Relaxed structures from a DFT study of PH3 adsorbed on bare Ti(0001)

They can include metastable forms and reference structures, such as a clean host or a free molecule. Learned potentials proposed many of the starting structures, and made any amorphous part.

A slab (H3PTi64, net moment 4.6 μB), relaxed in r2SCAN+rVV10 with the first 32 atoms held:
68
Lattice="11.7103 0 0 -5.8552 10.1414 0 0 0 24" pbc="T T F"
Ti 0 1.69 5
Ti 2.928 1.69 5
Ti 5.855 1.69 5
Ti 8.783 1.69 5
Ti -1.464 4.226 5
Ti 1.464 4.226 5
Ti 4.391 4.226 5
Ti 7.319 4.226 5
Ti -2.928 6.761 5
Ti 0 6.761 5
Ti 2.928 6.761 5
Ti 5.855 6.761 5
Ti -4.391 9.296 5
Ti -1.464 9.296 5
Ti 1.464 9.296 5
Ti 4.391 9.296 5
Ti 1.464 0.845 7.313
Ti 4.391 0.845 7.313
Ti 7.319 0.845 7.313
Ti 10.246 0.845 7.313
Ti 0 3.381 7.313
Ti 2.928 3.381 7.313
Ti 5.855 3.381 7.313
Ti 8.783 3.381 7.313
Ti -1.464 5.916 7.313
Ti 1.464 5.916 7.313
Ti 4.391 5.916 7.313
Ti 7.319 5.916 7.313
Ti -2.928 8.451 7.313
Ti 0 8.451 7.313
Ti 2.928 8.451 7.313
Ti 5.855 8.451 7.313
Ti 3.02 1.722 9.7
Ti 8.705 1.704 9.677
Ti 0.004 1.652 9.786
Ti 5.86 1.742 9.753
Ti -1.417 4.14 9.779
Ti 1.393 4.139 9.827
Ti 4.395 4.306 9.759
Ti 7.334 4.282 9.759
Ti -2.866 6.718 9.773
Ti 2.881 6.717 9.759
Ti -0.006 6.762 9.774
Ti 5.848 6.838 9.83
Ti -4.377 9.242 9.762
Ti -1.462 9.337 9.785
Ti 1.45 9.333 9.778
Ti 4.39 9.259 9.752
Ti 1.679 0.884 11.879
Ti 10.024 0.903 11.922
Ti 2.973 3.404 11.931
Ti 5.851 3.453 11.942
Ti 2.892 8.422 11.922
Ti 4.461 0.857 11.973
Ti 7.273 0.882 11.981
Ti 8.764 3.373 11.982
Ti -1.434 5.776 12.005
Ti 1.438 5.854 11.968
Ti 4.391 6.01 11.993
Ti 7.314 6 11.977
Ti -2.875 8.404 11.951
Ti -0.011 8.41 11.975
Ti 5.858 8.688 12.099
Ti -0.044 3.201 12.197
H 8.669 1.721 13.035
H -1.529 4.157 13.101
P 0.029 0.844 13.604
H 0.017 0.796 15.02

A slab (H3PTi64, net moment 4.6 μB), relaxed in r2SCAN+rVV10 with the first 32 atoms held:
68
Lattice="11.7103 0 0 -5.8552 10.1414 0 0 0 24" pbc="T T F"
Ti 0 1.69 5
Ti 2.928 1.69 5
Ti 5.855 1.69 5
Ti 8.783 1.69 5
Ti -1.464 4.226 5
Ti 1.464 4.226 5
Ti 4.391 4.226 5
Ti 7.319 4.226 5
Ti -2.928 6.761 5
Ti 0 6.761 5
Ti 2.928 6.761 5
Ti 5.855 6.761 5
Ti -4.391 9.296 5
Ti -1.464 9.296 5
Ti 1.464 9.296 5
Ti 4.391 9.296 5
Ti 1.464 0.845 7.313
Ti 4.391 0.845 7.313
Ti 7.319 0.845 7.313
Ti 10.246 0.845 7.313
Ti 0 3.381 7.313
Ti 2.928 3.381 7.313
Ti 5.855 3.381 7.313
Ti 8.783 3.381 7.313
Ti -1.464 5.916 7.313
Ti 1.464 5.916 7.313
Ti 4.391 5.916 7.313
Ti 7.319 5.916 7.313
Ti -2.928 8.451 7.313
Ti 0 8.451 7.313
Ti 2.928 8.451 7.313
Ti 5.855 8.451 7.313
Ti -0.046 1.713 9.745
Ti 7.378 4.189 9.738
Ti 4.456 4.291 9.717
Ti 5.886 6.742 9.749
Ti -4.396 9.185 9.704
Ti 2.903 1.724 9.773
Ti 5.754 1.677 9.829
Ti 8.712 1.657 9.762
Ti -1.4 4.175 9.821
Ti 1.429 4.258 9.765
Ti -2.843 6.712 9.755
Ti 2.941 6.739 9.777
Ti 0.01 6.811 9.786
Ti 1.46 9.312 9.755
Ti 4.44 9.279 9.78
Ti -1.512 9.392 9.829
Ti 1.397 0.641 11.858
Ti 10.206 0.85 11.932
Ti 5.913 3.43 11.924
Ti 3.054 3.557 11.924
Ti 7.369 5.89 11.922
Ti -2.926 8.36 11.939
Ti 2.889 8.482 11.94
Ti 7.237 0.849 11.981
Ti 8.847 3.342 11.968
Ti -1.362 5.833 12.015
Ti 1.476 5.926 12.014
Ti 4.409 5.981 11.988
Ti 5.839 8.392 11.98
Ti -0.037 8.506 11.959
Ti 0.19 3.295 12.107
Ti 4.213 0.941 12.187
H 2.986 5.155 13.036
H 0.082 5.033 13.077
P 2.228 2.047 13.598
H 2.122 2.108 15.011

A slab (H3PTi64, net moment 5.3 μB), relaxed in r2SCAN+rVV10 with the first 32 atoms held:
68
Lattice="11.7103 0 0 -5.8552 10.1414 0 0 0 24" pbc="T T F"
Ti 0 1.69 5
Ti 2.928 1.69 5
Ti 5.855 1.69 5
Ti 8.783 1.69 5
Ti -1.464 4.226 5
Ti 1.464 4.226 5
Ti 4.391 4.226 5
Ti 7.319 4.226 5
Ti -2.928 6.761 5
Ti 0 6.761 5
Ti 2.928 6.761 5
Ti 5.855 6.761 5
Ti -4.391 9.296 5
Ti -1.464 9.296 5
Ti 1.464 9.296 5
Ti 4.391 9.296 5
Ti 1.464 0.845 7.313
Ti 4.391 0.845 7.313
Ti 7.319 0.845 7.313
Ti 10.246 0.845 7.313
Ti 0 3.381 7.313
Ti 2.928 3.381 7.313
Ti 5.855 3.381 7.313
Ti 8.783 3.381 7.313
Ti -1.464 5.916 7.313
Ti 1.464 5.916 7.313
Ti 4.391 5.916 7.313
Ti 7.319 5.916 7.313
Ti -2.928 8.451 7.313
Ti 0 8.451 7.313
Ti 2.928 8.451 7.313
Ti 5.855 8.451 7.313
Ti 2.903 1.674 9.711
Ti -1.534 4.239 9.709
Ti 1.49 4.218 9.715
Ti -2.933 6.801 9.737
Ti -1.412 9.239 9.734
Ti 0.014 1.633 9.775
Ti 5.875 1.728 9.766
Ti 8.804 1.697 9.771
Ti 4.441 4.224 9.75
Ti 7.306 4.267 9.754
Ti 0.058 6.673 9.826
Ti 2.869 6.709 9.808
Ti 5.871 6.843 9.767
Ti 1.455 9.293 9.751
Ti 4.358 9.278 9.781
Ti -4.358 9.391 9.838
Ti 4.379 0.814 11.889
Ti 7.32 0.798 11.95
Ti -0.162 3.411 11.896
Ti -1.53 5.927 11.929
Ti 4.448 5.949 11.919
Ti 7.321 5.958 11.943
Ti 10.246 0.858 12.011
Ti 3.039 3.364 11.973
Ti 5.918 3.383 11.985
Ti 8.73 3.354 11.963
Ti 0.045 8.394 11.961
Ti 2.909 8.417 11.952
Ti -2.902 8.482 11.958
Ti 5.891 8.594 12.014
Ti 1.493 1.056 12.179
Ti 1.482 5.722 12.166
H 3.131 1.683 13.011
H 10.168 2.563 12.994
H -0.005 0.091 13.081
P 1.363 3.701 13.675

A slab (H3PTi64, net moment 4.4 μB), relaxed in r2SCAN+rVV10 with the first 32 atoms held:
68
Lattice="11.7103 0 0 -5.8552 10.1414 0 0 0 24" pbc="T T F"
Ti 0 1.69 5
Ti 2.928 1.69 5
Ti 5.855 1.69 5
Ti 8.783 1.69 5
Ti -1.464 4.226 5
Ti 1.464 4.226 5
Ti 4.391 4.226 5
Ti 7.319 4.226 5
Ti -2.928 6.761 5
Ti 0 6.761 5
Ti 2.928 6.761 5
Ti 5.855 6.761 5
Ti -4.391 9.296 5
Ti -1.464 9.296 5
Ti 1.464 9.296 5
Ti 4.391 9.296 5
Ti 1.464 0.845 7.313
Ti 4.391 0.845 7.313
Ti 7.319 0.845 7.313
Ti 10.246 0.845 7.313
Ti 0 3.381 7.313
Ti 2.928 3.381 7.313
Ti 5.855 3.381 7.313
Ti 8.783 3.381 7.313
Ti -1.464 5.916 7.313
Ti 1.464 5.916 7.313
Ti 4.391 5.916 7.313
Ti 7.319 5.916 7.313
Ti -2.928 8.451 7.313
Ti 0 8.451 7.313
Ti 2.928 8.451 7.313
Ti 5.855 8.451 7.313
Ti 0.119 1.769 9.649
Ti 2.989 1.651 9.747
Ti 8.698 1.74 9.74
Ti 1.533 4.226 9.741
Ti 4.443 4.175 9.734
Ti 1.467 9.288 9.735
Ti 5.904 1.591 9.832
Ti -1.452 4.175 9.787
Ti 7.305 4.278 9.765
Ti -2.927 6.744 9.768
Ti -0.007 6.697 9.756
Ti 2.883 6.755 9.773
Ti 5.869 6.839 9.809
Ti 4.315 9.244 9.818
Ti -4.544 9.317 9.838
Ti -1.541 9.272 9.75
Ti 10.417 1.056 11.751
Ti 1.501 0.897 11.945
Ti 2.981 3.339 11.937
Ti 0.055 3.442 11.946
Ti 4.393 5.858 11.9
Ti -0.028 8.437 11.896
Ti 4.413 0.789 11.991
Ti 5.928 3.288 11.96
Ti 8.755 3.422 11.967
Ti 1.421 5.845 11.975
Ti -1.518 5.925 11.974
Ti 7.279 5.941 11.98
Ti -3.055 8.44 11.955
Ti 7.498 0.682 12.106
Ti 2.85 8.316 12.135
Ti 5.636 8.498 12.219
H 1.313 9.126 13.047
H 4.287 7.34 13.059
P 3.852 9.998 13.617
H 3.772 10.088 15.029

A slab (H3PTi64, net moment 4.5 μB), relaxed in r2SCAN+rVV10 with the first 32 atoms held:
68
Lattice="11.7103 0 0 -5.8552 10.1414 0 0 0 24" pbc="T T F"
Ti 0 1.69 5
Ti 2.928 1.69 5
Ti 5.855 1.69 5
Ti 8.783 1.69 5
Ti -1.464 4.226 5
Ti 1.464 4.226 5
Ti 4.391 4.226 5
Ti 7.319 4.226 5
Ti -2.928 6.761 5
Ti 0 6.761 5
Ti 2.928 6.761 5
Ti 5.855 6.761 5
Ti -4.391 9.296 5
Ti -1.464 9.296 5
Ti 1.464 9.296 5
Ti 4.391 9.296 5
Ti 1.464 0.845 7.313
Ti 4.391 0.845 7.313
Ti 7.319 0.845 7.313
Ti 10.246 0.845 7.313
Ti 0 3.381 7.313
Ti 2.928 3.381 7.313
Ti 5.855 3.381 7.313
Ti 8.783 3.381 7.313
Ti -1.464 5.916 7.313
Ti 1.464 5.916 7.313
Ti 4.391 5.916 7.313
Ti 7.319 5.916 7.313
Ti -2.928 8.451 7.313
Ti 0 8.451 7.313
Ti 2.928 8.451 7.313
Ti 5.855 8.451 7.313
Ti -1.501 4.263 9.738
Ti 1.478 4.256 9.701
Ti -2.966 6.728 9.748
Ti 5.82 6.71 9.739
Ti 2.967 6.841 9.749
Ti -4.354 9.206 9.702
Ti 0.032 1.729 9.8
Ti 2.986 1.726 9.776
Ti 5.891 1.65 9.768
Ti 8.864 1.67 9.813
Ti 4.289 4.215 9.832
Ti 7.257 4.185 9.771
Ti -0.034 6.761 9.764
Ti -1.493 9.29 9.78
Ti 1.478 9.292 9.765
Ti 4.452 9.39 9.814
Ti 1.564 0.626 11.9
Ti 8.743 3.409 11.937
Ti 7.284 5.887 11.948
Ti 1.507 5.964 11.904
Ti 5.877 8.378 11.91
Ti 4.399 0.805 11.99
Ti 7.363 0.867 11.969
Ti 5.724 3.335 11.973
Ti -0.053 3.549 11.97
Ti 4.353 5.911 11.979
Ti -1.496 5.981 11.969
Ti -2.879 8.394 11.99
Ti 0.053 8.483 11.958
Ti 2.976 8.537 11.973
Ti 2.664 3.313 12.108
Ti 10.368 0.933 12.165
H 1.348 4.438 13.025
H -2.887 10.05 13.029
P 0.532 1.884 13.63
H 0.713 1.989 15.032

A slab (H3PTi64, net moment 4.6 μB), relaxed in r2SCAN+rVV10 with the first 32 atoms held:
68
Lattice="11.7103 0 0 -5.8552 10.1414 0 0 0 24" pbc="T T F"
Ti 0 1.69 5
Ti 2.928 1.69 5
Ti 5.855 1.69 5
Ti 8.783 1.69 5
Ti -1.464 4.226 5
Ti 1.464 4.226 5
Ti 4.391 4.226 5
Ti 7.319 4.226 5
Ti -2.928 6.761 5
Ti 0 6.761 5
Ti 2.928 6.761 5
Ti 5.855 6.761 5
Ti -4.391 9.296 5
Ti -1.464 9.296 5
Ti 1.464 9.296 5
Ti 4.391 9.296 5
Ti 1.464 0.845 7.313
Ti 4.391 0.845 7.313
Ti 7.319 0.845 7.313
Ti 10.246 0.845 7.313
Ti 0 3.381 7.313
Ti 2.928 3.381 7.313
Ti 5.855 3.381 7.313
Ti 8.783 3.381 7.313
Ti -1.464 5.916 7.313
Ti 1.464 5.916 7.313
Ti 4.391 5.916 7.313
Ti 7.319 5.916 7.313
Ti -2.928 8.451 7.313
Ti 0 8.451 7.313
Ti 2.928 8.451 7.313
Ti 5.855 8.451 7.313
Ti 0.109 1.732 9.67
Ti 1.482 4.281 9.739
Ti -0.054 6.691 9.735
Ti 1.469 9.268 9.716
Ti 8.734 1.646 9.798
Ti 2.957 1.739 9.751
Ti 5.811 1.681 9.753
Ti -1.514 4.114 9.821
Ti 7.38 4.181 9.8
Ti 4.388 4.306 9.763
Ti 5.903 6.736 9.783
Ti -2.923 6.757 9.769
Ti 2.89 6.853 9.831
Ti 4.4 9.22 9.757
Ti -4.423 9.32 9.782
Ti -1.493 9.329 9.774
Ti 10.482 0.9 11.816
Ti 1.533 0.852 11.945
Ti 0.068 3.402 11.928
Ti 5.807 3.409 11.915
Ti -0.006 8.397 11.894
Ti 4.314 0.843 11.992
Ti 7.139 0.79 12.012
Ti 2.929 3.439 11.95
Ti -1.51 5.838 11.966
Ti 7.328 5.861 11.975
Ti 1.44 5.963 11.965
Ti 4.346 6.061 12.011
Ti -2.953 8.402 11.964
Ti 5.849 8.418 12
Ti 2.911 8.687 12.144
Ti 8.755 3.224 12.156
H 1.254 9.249 13.032
H 4.369 7.701 13.084
P 8.944 1.09 13.611
H 9.01 0.928 15.018

A slab (H3PTi64, net moment 9.7 μB), relaxed in rev-vdW-DF2 with the first 32 atoms held:
68
Lattice="11.6682 0 0 -5.8341 10.1049 0 0 0 23.9136" pbc="T T F"
Ti 0 1.684 4.982
Ti 2.917 1.684 4.982
Ti 5.834 1.684 4.982
Ti 8.751 1.684 4.982
Ti -1.459 4.211 4.982
Ti 1.459 4.211 4.982
Ti 4.375 4.211 4.982
Ti 7.293 4.211 4.982
Ti -2.917 6.737 4.982
Ti 0 6.737 4.982
Ti 2.917 6.737 4.982
Ti 5.834 6.737 4.982
Ti -4.375 9.262 4.982
Ti -1.459 9.262 4.982
Ti 1.459 9.262 4.982
Ti 4.375 9.262 4.982
Ti 1.459 0.842 7.287
Ti 4.375 0.842 7.287
Ti 7.293 0.842 7.287
Ti 10.209 0.842 7.287
Ti 0 3.369 7.287
Ti 2.918 3.369 7.287
Ti 5.834 3.369 7.287
Ti 8.751 3.369 7.287
Ti -1.459 5.895 7.287
Ti 1.459 5.895 7.287
Ti 4.375 5.895 7.287
Ti 7.293 5.895 7.287
Ti -2.917 8.421 7.287
Ti 0 8.421 7.287
Ti 2.918 8.421 7.287
Ti 5.834 8.421 7.287
Ti 2.883 1.499 9.601
Ti 8.686 1.714 9.645
Ti 4.361 4.235 9.633
Ti 5.964 6.825 9.586
Ti -4.397 9.273 9.649
Ti 0.068 1.689 9.655
Ti -1.528 4.14 9.722
Ti 7.156 4.22 9.727
Ti 1.365 4.271 9.654
Ti -2.841 6.666 9.655
Ti 0.04 6.682 9.735
Ti 2.797 6.761 9.685
Ti 4.385 9.173 9.719
Ti -1.381 9.272 9.668
Ti 1.488 9.336 9.668
Ti 5.717 1.781 9.769
Ti 2.839 3.152 11.616
Ti 4.506 6.085 11.663
Ti 7.238 0.899 11.846
Ti 10.185 0.917 11.788
Ti 8.62 3.361 11.839
Ti 7.364 5.952 11.847
Ti -2.872 8.416 11.778
Ti 0.069 8.382 11.801
Ti 4.278 0.775 11.933
Ti 0 3.309 11.918
Ti -1.353 5.841 11.89
Ti 2.864 8.433 11.869
Ti 5.892 8.442 11.866
Ti 1.353 0.769 11.97
Ti 5.643 3.466 12.053
Ti 1.634 5.727 12.082
H -0.102 1.638 12.968
H 0.028 4.985 12.99
H -2.989 9.989 12.957
P 3.641 4.614 13.318

A slab (H3PTi64, net moment 3 μB), relaxed in vdW-DF2 with the first 32 atoms held:
68
Lattice="11.8977 0 0 -5.9488 10.3037 0 0 0 24.384" pbc="T T F"
Ti 0 1.717 5.08
Ti 2.975 1.717 5.08
Ti 5.949 1.717 5.08
Ti 8.924 1.717 5.08
Ti -1.487 4.294 5.08
Ti 1.487 4.294 5.08
Ti 4.461 4.294 5.08
Ti 7.436 4.294 5.08
Ti -2.975 6.869 5.08
Ti 0 6.869 5.08
Ti 2.975 6.869 5.08
Ti 5.949 6.869 5.08
Ti -4.461 9.445 5.08
Ti -1.487 9.445 5.08
Ti 1.487 9.445 5.08
Ti 4.461 9.445 5.08
Ti 1.487 0.859 7.43
Ti 4.461 0.859 7.43
Ti 7.436 0.859 7.43
Ti 10.41 0.859 7.43
Ti 0 3.435 7.43
Ti 2.975 3.435 7.43
Ti 5.949 3.435 7.43
Ti 8.924 3.435 7.43
Ti -1.487 6.011 7.43
Ti 1.487 6.011 7.43
Ti 4.461 6.011 7.43
Ti 7.436 6.011 7.43
Ti -2.975 8.586 7.43
Ti 0 8.586 7.43
Ti 2.975 8.586 7.43
Ti 5.949 8.586 7.43
Ti 2.944 1.548 9.793
Ti 0.064 1.716 9.845
Ti 8.866 1.738 9.835
Ti 4.45 4.322 9.821
Ti 1.403 4.353 9.848
Ti -2.905 6.813 9.843
Ti 6.065 6.949 9.777
Ti -4.467 9.456 9.847
Ti -1.552 4.231 9.913
Ti 7.305 4.305 9.908
Ti 0.042 6.812 9.922
Ti 2.864 6.893 9.882
Ti -1.423 9.448 9.861
Ti 4.468 9.377 9.9
Ti 1.507 9.517 9.853
Ti 5.845 1.811 9.951
Ti 2.91 3.232 11.873
Ti 4.587 6.196 11.93
Ti 10.395 0.94 12.036
Ti 0.073 8.546 12.031
Ti -2.928 8.575 12.031
Ti 7.385 0.917 12.08
Ti 8.782 3.42 12.062
Ti -1.392 5.965 12.12
Ti 7.514 6.069 12.072
Ti 2.926 8.616 12.089
Ti 6.002 8.602 12.073
Ti 1.395 0.801 12.208
Ti 4.377 0.788 12.153
Ti -0.001 3.376 12.151
Ti 5.761 3.52 12.271
Ti 1.645 5.861 12.309
H -0.083 1.682 13.202
H 0.019 5.088 13.21
H -3.031 10.207 13.182
P 3.697 4.716 13.613

A slab (H3PTi64, net moment 7 μB), relaxed in RPBE with the first 32 atoms held:
68
Lattice="11.8731 0 0 -5.9366 10.2824 0 0 0 24.3336" pbc="T T F"
Ti 0 1.714 5.069
Ti 2.969 1.714 5.069
Ti 5.936 1.714 5.069
Ti 8.905 1.714 5.069
Ti -1.484 4.285 5.069
Ti 1.484 4.285 5.069
Ti 4.452 4.285 5.069
Ti 7.421 4.285 5.069
Ti -2.969 6.855 5.069
Ti 0 6.855 5.069
Ti 2.969 6.855 5.069
Ti 5.936 6.855 5.069
Ti -4.452 9.425 5.069
Ti -1.484 9.425 5.069
Ti 1.484 9.425 5.069
Ti 4.452 9.425 5.069
Ti 1.484 0.857 7.415
Ti 4.452 0.857 7.415
Ti 7.421 0.857 7.415
Ti 10.388 0.857 7.415
Ti 0 3.428 7.415
Ti 2.969 3.428 7.415
Ti 5.936 3.428 7.415
Ti 8.905 3.428 7.415
Ti -1.484 5.998 7.415
Ti 1.484 5.998 7.415
Ti 4.452 5.998 7.415
Ti 7.421 5.998 7.415
Ti -2.969 8.569 7.415
Ti 0 8.569 7.415
Ti 2.969 8.569 7.415
Ti 5.936 8.569 7.415
Ti 2.942 1.567 9.784
Ti 0.06 1.724 9.809
Ti 8.883 1.726 9.847
Ti 1.418 4.343 9.837
Ti 4.471 4.305 9.796
Ti 6.027 6.932 9.78
Ti -4.465 9.425 9.846
Ti 1.496 9.482 9.837
Ti 5.849 1.807 9.95
Ti -1.54 4.25 9.885
Ti 7.321 4.266 9.909
Ti -2.886 6.823 9.854
Ti 0.061 6.808 9.917
Ti 2.881 6.86 9.865
Ti -1.426 9.43 9.857
Ti 4.473 9.372 9.876
Ti 2.939 3.269 11.865
Ti 4.561 6.133 11.928
Ti 10.421 0.915 12.035
Ti 7.481 6.043 12.035
Ti 0.065 8.54 12.041
Ti -2.94 8.583 12.038
Ti 2.936 8.592 12.046
Ti 1.416 0.819 12.132
Ti 4.363 0.798 12.127
Ti 7.385 0.892 12.054
Ti -0.002 3.377 12.097
Ti 8.81 3.42 12.067
Ti -1.377 5.947 12.109
Ti 5.972 8.582 12.08
Ti 5.732 3.544 12.265
Ti 1.644 5.838 12.297
H -0.04 1.698 13.169
H 0.022 5.059 13.187
H -3.025 10.216 13.165
P 3.688 4.697 13.63
